Relaxed structures from a DFT study of C on Si's site at the Lomer edge dislocation in Si (Fd-3m)

They can include metastable forms and reference structures, such as a clean host or a free molecule. Learned potentials proposed many of the starting structures, and made any amorphous part.

The defect in the dipole's cell (CSi559, charge -2), relaxed in r2SCAN:
560
Lattice="19.118 -19.3038 -1.9265 19.1181 19.3038 1.9234 0 0 15.3992" pbc="T T T"
Si 19.197 -17.25 -0.003
Si 21.216 -15.868 -0.004
Si 17.386 -15.843 -0.004
Si 15.894 -11.679 -0.001
Si 19.629 -11.741 -0.005
Si 23.475 -11.733 -0.006
Si 12.082 -11.624 -0.045
Si 25.455 -10.366 -0.005
Si 14.014 -10.342 -0.028
Si 17.784 -10.317 -0.002
Si 21.556 -10.347 -0.007
Si 8.278 -6.477 -0.001
Si 12.121 -6.475 -0.002
Si 15.832 -6.313 0
Si 19.542 -6.196 -0.005
Si 23.403 -6.164 -0.007
Si 27.349 -6.031 -0.006
Si 31.266 -6.028 -0.003
Si 10.199 -5.242 -0.001
Si 6.494 -5.027 -0.001
Si 13.904 -5.024 -0.001
Si 17.589 -4.819 -0.003
Si 21.405 -4.802 -0.005
Si 25.294 -4.732 -0.007
Si 33.327 -4.729 -0.003
Si 29.307 -4.561 -0.003
Si 9.011 -1.246 -0.001
Si 11.396 -1.242 0.001
Si 5.412 -0.768 0
Si 14.994 -0.767 -0.003
Si 1.537 -0.711 -0.001
Si 18.853 -0.716 -0.003
Si 22.72 -0.673 -0.008
Si 35.893 -0.661 -0.006
Si 26.668 -0.502 -0.032
Si 31.937 -0.497 -0.031
Si 29.304 4 1.8
Si 18.848 -18.594 1.922
Si 17.58 -14.486 1.922
Si 21.398 -14.496 1.921
Si 19.533 -13.107 1.921
Si 23.402 -13.136 1.92
Si 15.824 -12.995 1.922
Si 10.196 -9.025 1.919
Si 14.032 -9.046 1.905
Si 17.787 -8.984 1.922
Si 21.558 -8.955 1.919
Si 25.453 -8.929 1.919
Si 29.31 -8.921 1.921
Si 8.265 -7.759 1.921
Si 12.126 -7.758 1.92
Si 15.879 -7.647 1.914
Si 19.635 -7.563 1.92
Si 23.477 -7.565 1.918
Si 27.379 -7.476 1.92
Si 10.202 -3.997 1.926
Si 6.589 -3.726 1.925
Si 13.816 -3.722 1.925
Si 17.4 -3.465 1.922
Si 21.223 -3.431 1.917
Si 25.171 -3.32 1.908
Si 33.444 -3.316 1.913
Si 29.303 -3.088 1.916
Si 8.512 -2.482 1.924
Si 11.891 -2.48 1.926
Si 4.988 -2.104 1.925
Si 15.419 -2.102 1.923
Si 19.212 -2.058 1.924
Si 23.067 -2.019 1.918
Si 35.561 -2.013 1.92
Si 27.065 -1.857 1.904
Si 31.547 -1.856 1.905
Si 7.946 1.894 1.923
Si 12.453 1.896 1.924
Si 3.941 2.021 1.923
Si 16.443 2.027 1.925
Si 20.294 2.055 1.922
Si 24.091 2.103 1.922
Si 34.513 2.105 1.92
Si 27.619 2.485 1.916
Si 30.989 2.486 1.918
Si 10.203 3.111 1.924
Si 6.049 3.341 1.922
Si 14.347 3.345 1.927
Si 18.287 3.436 1.926
Si 22.106 3.458 1.925
Si 25.692 3.723 1.915
Si 32.915 3.727 1.915
Si 8.26 7.486 1.922
Si 12.128 7.487 1.924
Si 16.029 7.573 1.926
Si 19.872 7.564 1.924
Si 23.607 7.622 1.924
Si 27.42 7.679 1.88
Si 10.196 8.931 1.923
Si 14.054 8.939 1.925
Si 17.949 8.959 1.925
Si 21.719 8.985 1.924
Si 25.488 8.959 1.897
Si 29.31 8.998 1.914
Si 23.685 12.987 1.925
Si 16.102 13.145 1.925
Si 19.971 13.11 1.925
Si 18.107 14.5 1.924
Si 21.929 14.481 1.925
Si 19.199 -17.249 3.847
Si 21.218 -15.868 3.846
Si 17.389 -15.843 3.847
Si 15.894 -11.683 3.848
Si 19.633 -11.739 3.847
Si 23.476 -11.732 3.845
Si 12.114 -11.576 3.849
Si 25.455 -10.365 3.845
Si 14.038 -10.31 3.848
Si 17.784 -10.321 3.847
Si 21.559 -10.344 3.845
Si 8.277 -6.486 3.849
Si 12.121 -6.483 3.848
Si 15.82 -6.333 3.847
Si 19.542 -6.195 3.843
Si 23.405 -6.159 3.839
Si 27.349 -6.028 3.842
Si 31.265 -6.025 3.845
Si 10.199 -5.249 3.849
Si 6.496 -5.032 3.848
Si 13.902 -5.029 3.848
Si 17.579 -4.832 3.844
Si 21.404 -4.8 3.843
Si 25.297 -4.723 3.837
Si 33.323 -4.721 3.841
Si 29.307 -4.558 3.842
Si 9.012 -1.246 3.848
Si 11.396 -1.242 3.85
Si 5.414 -0.768 3.849
Si 14.992 -0.767 3.847
Si 1.541 -0.71 3.849
Si 18.85 -0.715 3.846
Si 22.714 -0.674 3.843
Si 35.898 -0.661 3.846
Si 26.654 -0.535 3.843
Si 31.951 -0.529 3.845
Si 7.552 0.542 3.848
Si 12.855 0.549 3.849
Si 3.606 0.666 3.848
Si 20.654 0.715 3.848
Si 24.515 0.771 3.848
Si 34.09 0.772 3.846
Si 28.112 1.255 3.845
Si 30.492 1.258 3.846
Si 10.198 4.576 3.849
Si 6.176 4.741 3.847
Si 21.913 4.814 3.85
Si 25.6 5.02 3.843
Si 33.013 5.023 3.843
Si 29.307 5.212 3.79
Si 8.238 6.04 3.848
Si 23.67 6.305 3.847
Si 27.395 6.455 3.839
Si 31.217 6.457 3.838
Si 21.722 10.319 3.849
Si 25.477 10.255 3.83
Si 14.05 10.375 3.849
Si 16.03 11.741 3.85
Si 19.876 11.741 3.849
Si 23.631 11.654 3.839
Si 12.127 11.829 3.849
Si 18.285 15.873 3.848
Si 20.309 17.247 3.849
Si 16.792 0.679 3.851
Si 14.214 4.743 3.851
Si 18.101 4.806 3.85
Si 12.158 6.043 3.851
Si 16.105 6.173 3.852
Si 19.964 6.198 3.851
Si 17.948 10.351 3.85
Si 22.12 15.836 3.851
Si 18.849 -18.595 5.771
Si 17.58 -14.486 5.772
Si 21.398 -14.496 5.772
Si 19.533 -13.108 5.771
Si 23.402 -13.136 5.77
Si 15.824 -12.995 5.774
Si 10.196 -9.025 5.778
Si 14.033 -9.045 5.79
Si 17.788 -8.982 5.771
Si 21.561 -8.95 5.769
Si 25.454 -8.927 5.77
Si 29.31 -8.918 5.771
Si 8.265 -7.759 5.778
Si 12.126 -7.757 5.777
Si 15.88 -7.646 5.781
Si 19.636 -7.561 5.769
Si 23.481 -7.558 5.769
Si 27.379 -7.472 5.77
Si 10.202 -3.997 5.771
Si 6.589 -3.726 5.772
Si 13.816 -3.722 5.772
Si 17.398 -3.466 5.766
Si 21.221 -3.432 5.767
Si 25.162 -3.333 5.767
Si 33.452 -3.329 5.772
Si 29.302 -3.099 5.77
Si 8.512 -2.482 5.772
Si 11.891 -2.481 5.774
Si 4.989 -2.104 5.773
Si 15.418 -2.102 5.771
Si 19.21 -2.06 5.769
Si 23.064 -2.021 5.769
Si 35.563 -2.015 5.771
Si 27.056 -1.884 5.77
Si 31.556 -1.882 5.771
Si 7.947 1.894 5.773
Si 12.452 1.896 5.774
Si 3.942 2.021 5.773
Si 16.441 2.027 5.774
Si 20.29 2.056 5.772
Si 24.086 2.102 5.773
Si 34.517 2.104 5.771
Si 27.615 2.485 5.771
Si 30.993 2.486 5.773
Si 10.203 3.111 5.774
Si 6.05 3.341 5.772
Si 14.346 3.345 5.777
Si 18.285 3.437 5.776
Si 22.102 3.459 5.775
Si 25.688 3.722 5.771
Si 32.918 3.726 5.772
Si 29.304 3.997 5.77
Si 8.26 7.487 5.773
Si 12.127 7.488 5.775
Si 16.028 7.574 5.776
Si 19.868 7.566 5.776
Si 23.608 7.618 5.773
Si 27.388 7.726 5.772
Si 10.196 8.933 5.774
Si 14.053 8.94 5.776
Si 17.946 8.961 5.777
Si 21.718 8.982 5.774
Si 25.463 8.991 5.773
Si 29.31 9.004 5.772
Si 23.697 12.967 5.772
Si 16.099 13.15 5.771
Si 19.972 13.11 5.773
Si 18.108 14.502 5.772
Si 21.939 14.468 5.772
Si 19.197 -17.251 7.697
Si 21.216 -15.869 7.696
Si 17.386 -15.844 7.697
Si 15.894 -11.679 7.697
Si 19.629 -11.74 7.696
Si 23.475 -11.733 7.695
Si 12.081 -11.624 7.741
Si 25.455 -10.365 7.695
Si 14.014 -10.342 7.722
Si 17.784 -10.317 7.696
Si 21.557 -10.345 7.694
Si 8.277 -6.477 7.699
Si 12.121 -6.475 7.698
Si 15.833 -6.313 7.696
Si 19.544 -6.194 7.693
Si 23.407 -6.158 7.696
Si 27.35 -6.028 7.696
Si 31.265 -6.024 7.699
Si 10.199 -5.242 7.698
Si 6.494 -5.027 7.699
Si 13.905 -5.024 7.699
Si 17.589 -4.818 7.693
Si 21.406 -4.799 7.694
Si 25.298 -4.722 7.7
Si 33.322 -4.72 7.704
Si 29.307 -4.557 7.699
Si 9.012 -1.247 7.697
Si 11.396 -1.243 7.698
Si 5.414 -0.769 7.698
Si 14.992 -0.767 7.696
Si 1.542 -0.713 7.698
Si 18.849 -0.718 7.695
Si 22.714 -0.675 7.694
Si 35.899 -0.662 7.697
Si 26.654 -0.535 7.696
Si 31.951 -0.529 7.698
Si 7.552 0.542 7.697
Si 12.855 0.548 7.699
Si 3.606 0.666 7.697
Si 16.792 0.679 7.7
Si 20.652 0.713 7.697
Si 24.515 0.771 7.698
Si 34.091 0.772 7.696
Si 28.112 1.255 7.697
Si 30.492 1.259 7.699
Si 10.198 4.575 7.699
Si 6.176 4.741 7.697
Si 14.214 4.743 7.701
Si 18.101 4.805 7.701
Si 21.914 4.814 7.7
Si 25.6 5.02 7.7
Si 33.013 5.023 7.7
Si 8.238 6.04 7.698
Si 12.158 6.043 7.7
Si 16.105 6.173 7.702
Si 19.964 6.197 7.701
Si 23.67 6.305 7.698
Si 27.396 6.455 7.706
Si 31.217 6.457 7.705
Si 21.721 10.32 7.698
Si 25.476 10.256 7.715
Si 14.049 10.378 7.7
Si 17.945 10.355 7.701
Si 16.026 11.748 7.7
Si 19.874 11.743 7.698
Si 23.63 11.655 7.706
Si 12.126 11.833 7.699
Si 22.121 15.835 7.695
Si 18.287 15.872 7.698
Si 20.311 17.245 7.695
Si 29.307 5.211 7.752
Si 18.841 -18.594 9.622
Si 17.574 -14.488 9.623
Si 21.395 -14.497 9.622
Si 19.53 -13.109 9.622
Si 23.4 -13.137 9.62
Si 15.831 -12.985 9.621
Si 10.196 -9.017 9.627
Si 14.049 -9.018 9.621
Si 17.79 -8.981 9.62
Si 21.561 -8.953 9.618
Si 25.454 -8.929 9.619
Si 29.31 -8.92 9.621
Si 8.264 -7.752 9.625
Si 12.127 -7.75 9.624
Si 15.894 -7.628 9.62
Si 19.638 -7.561 9.618
Si 23.479 -7.564 9.618
Si 27.379 -7.475 9.62
Si 10.202 -3.993 9.623
Si 6.588 -3.723 9.623
Si 13.817 -3.719 9.623
Si 17.402 -3.462 9.619
Si 21.223 -3.431 9.619
Si 25.171 -3.319 9.628
Si 33.444 -3.316 9.632
Si 29.303 -3.088 9.625
Si 8.512 -2.479 9.623
Si 11.891 -2.478 9.624
Si 4.987 -2.102 9.624
Si 15.42 -2.1 9.622
Si 19.213 -2.056 9.622
Si 23.067 -2.019 9.622
Si 35.56 -2.013 9.624
Si 27.066 -1.857 9.636
Si 31.546 -1.856 9.637
Si 7.946 1.894 9.623
Si 12.453 1.896 9.624
Si 3.941 2.02 9.623
Si 16.443 2.027 9.624
Si 20.293 2.054 9.622
Si 24.091 2.102 9.623
Si 34.513 2.105 9.621
Si 27.62 2.485 9.626
Si 30.989 2.486 9.627
Si 10.203 3.111 9.624
Si 6.049 3.341 9.622
Si 14.347 3.345 9.627
Si 18.287 3.436 9.626
Si 22.105 3.457 9.625
Si 25.692 3.723 9.628
Si 32.915 3.727 9.628
Si 8.26 7.486 9.622
Si 12.127 7.488 9.624
Si 16.029 7.574 9.626
Si 19.872 7.565 9.626
Si 23.607 7.622 9.622
Si 10.196 8.932 9.623
Si 14.054 8.94 9.625
Si 17.948 8.961 9.625
Si 21.718 8.985 9.622
Si 25.488 8.96 9.647
Si 29.31 8.999 9.63
Si 23.684 12.987 9.621
Si 19.97 13.112 9.623
Si 16.098 13.151 9.628
Si 18.106 14.503 9.624
Si 21.929 14.482 9.622
Si 29.304 4 9.743
Si 27.421 7.679 9.665
Si 19.16 -17.245 11.547
Si 21.195 -15.868 11.546
Si 17.335 -15.842 11.546
Si 15.901 -11.675 11.547
Si 19.634 -11.739 11.545
Si 23.477 -11.733 11.544
Si 12.131 -11.564 11.548
Si 25.456 -10.366 11.544
Si 14.051 -10.297 11.547
Si 17.791 -10.315 11.546
Si 21.56 -10.346 11.543
Si 8.277 -6.474 11.549
Si 12.122 -6.473 11.548
Si 15.832 -6.314 11.547
Si 19.543 -6.195 11.543
Si 23.403 -6.164 11.542
Si 27.349 -6.031 11.544
Si 31.266 -6.028 11.547
Si 10.199 -5.24 11.548
Si 6.493 -5.026 11.548
Si 13.905 -5.022 11.548
Si 17.588 -4.819 11.544
Si 21.405 -4.802 11.543
Si 25.294 -4.731 11.544
Si 33.327 -4.729 11.548
Si 29.307 -4.561 11.545
Si 9.011 -1.245 11.548
Si 11.396 -1.241 11.55
Si 5.411 -0.767 11.549
Si 14.994 -0.766 11.547
Si 18.854 -0.715 11.547
Si 22.72 -0.673 11.547
Si 35.893 -0.661 11.549
Si 7.55 0.543 11.548
Si 12.857 0.549 11.549
Si 3.602 0.666 11.548
Si 20.661 0.714 11.548
Si 24.525 0.769 11.547
Si 34.081 0.771 11.545
Si 10.198 4.575 11.548
Si 6.175 4.74 11.547
Si 25.591 5.035 11.548
Si 33.022 5.038 11.548
Si 8.238 6.039 11.547
Si 23.663 6.315 11.546
Si 21.718 10.322 11.547
Si 25.461 10.283 11.546
Si 14.049 10.376 11.549
Si 16.028 11.742 11.55
Si 19.872 11.743 11.548
Si 23.615 11.673 11.545
Si 12.126 11.83 11.549
Si 22.118 15.84 11.548
Si 18.285 15.874 11.55
Si 20.307 17.249 11.548
Si 1.536 -0.709 11.55
Si 26.669 -0.502 11.572
Si 31.937 -0.497 11.573
Si 16.796 0.679 11.55
Si 28.119 1.311 11.584
Si 30.487 1.314 11.585
Si 14.216 4.742 11.551
Si 18.105 4.804 11.551
Si 21.92 4.812 11.551
Si 12.159 6.043 11.55
Si 16.107 6.172 11.552
Si 19.967 6.196 11.552
Si 27.445 6.388 11.606
Si 31.167 6.389 11.606
Si 17.946 10.352 11.55
Si 29.306 5.031 11.855
Si 18.841 -18.595 13.473
Si 17.573 -14.488 13.469
Si 21.395 -14.497 13.47
Si 19.53 -13.11 13.468
Si 23.4 -13.137 13.469
Si 15.831 -12.985 13.473
Si 10.196 -9.017 13.469
Si 14.049 -9.018 13.473
Si 17.79 -8.981 13.472
Si 21.561 -8.954 13.468
Si 25.454 -8.929 13.469
Si 29.31 -8.921 13.471
Si 8.264 -7.752 13.472
Si 12.127 -7.751 13.472
Si 15.895 -7.628 13.474
Si 19.638 -7.562 13.469
Si 23.479 -7.565 13.468
Si 27.379 -7.476 13.47
Si 10.202 -3.994 13.474
Si 6.588 -3.723 13.474
Si 13.817 -3.719 13.474
Si 17.4 -3.463 13.469
Si 21.221 -3.434 13.468
Si 25.162 -3.334 13.467
Si 33.453 -3.331 13.473
Si 29.303 -3.099 13.47
Si 8.512 -2.479 13.473
Si 11.891 -2.478 13.475
Si 4.988 -2.102 13.474
Si 15.42 -2.1 13.472
Si 19.212 -2.058 13.472
Si 23.065 -2.024 13.47
Si 35.563 -2.017 13.471
Si 27.056 -1.884 13.47
Si 31.556 -1.882 13.471
Si 7.942 1.894 13.473
Si 12.458 1.896 13.474
Si 3.925 2.022 13.473
Si 16.458 2.028 13.475
Si 20.332 2.059 13.473
Si 24.17 2.107 13.472
Si 34.435 2.109 13.471
Si 27.831 2.718 13.471
Si 30.778 2.719 13.472
Si 10.204 3.112 13.474
Si 6.041 3.341 13.472
Si 14.355 3.345 13.477
Si 18.309 3.436 13.476
Si 22.158 3.459 13.475
Si 25.765 3.75 13.471
Si 32.843 3.753 13.472
C 29.305 3.948 13.47
Si 8.261 7.486 13.472
Si 12.127 7.487 13.474
Si 16.027 7.574 13.475
Si 19.867 7.565 13.475
Si 23.6 7.626 13.472
Si 27.371 7.739 13.472
Si 10.196 8.931 13.473
Si 14.052 8.939 13.475
Si 17.945 8.96 13.475
Si 21.712 8.987 13.473
Si 25.45 9.005 13.472
Si 29.31 9 13.471
Si 23.685 12.986 13.472
Si 16.101 13.145 13.474
Si 19.971 13.11 13.473
Si 18.107 14.501 13.473
Si 21.93 14.481 13.473
Si 29.306 5.029 15.085
Si 27.446 6.387 15.338
Si 31.166 6.388 15.337
Si 7.55 0.542 15.398
Si 12.856 0.548 15.4
Si 3.602 0.666 15.398
Si 16.796 0.678 15.401
Si 20.66 0.712 15.399
Si 24.525 0.769 15.398
Si 34.082 0.771 15.396
Si 28.119 1.311 15.358
Si 30.487 1.314 15.36
Si 10.198 4.575 15.398
Si 6.175 4.741 15.396
Si 14.216 4.742 15.4
Si 18.105 4.804 15.399
Si 21.92 4.812 15.397
Si 25.591 5.035 15.395
Si 33.022 5.038 15.395
Si 8.238 6.039 15.397
Si 12.159 6.043 15.399
Si 16.107 6.172 15.401
Si 19.967 6.195 15.398
Si 23.663 6.315 15.398
Si 21.718 10.322 15.399
Si 25.46 10.284 15.398
Si 14.049 10.375 15.399
Si 17.946 10.352 15.4
Si 16.028 11.742 15.399
Si 19.872 11.743 15.399
Si 23.615 11.673 15.399
Si 12.126 11.829 15.398
Si 22.119 15.839 15.398
Si 18.287 15.871 15.399
Si 20.308 17.247 15.397
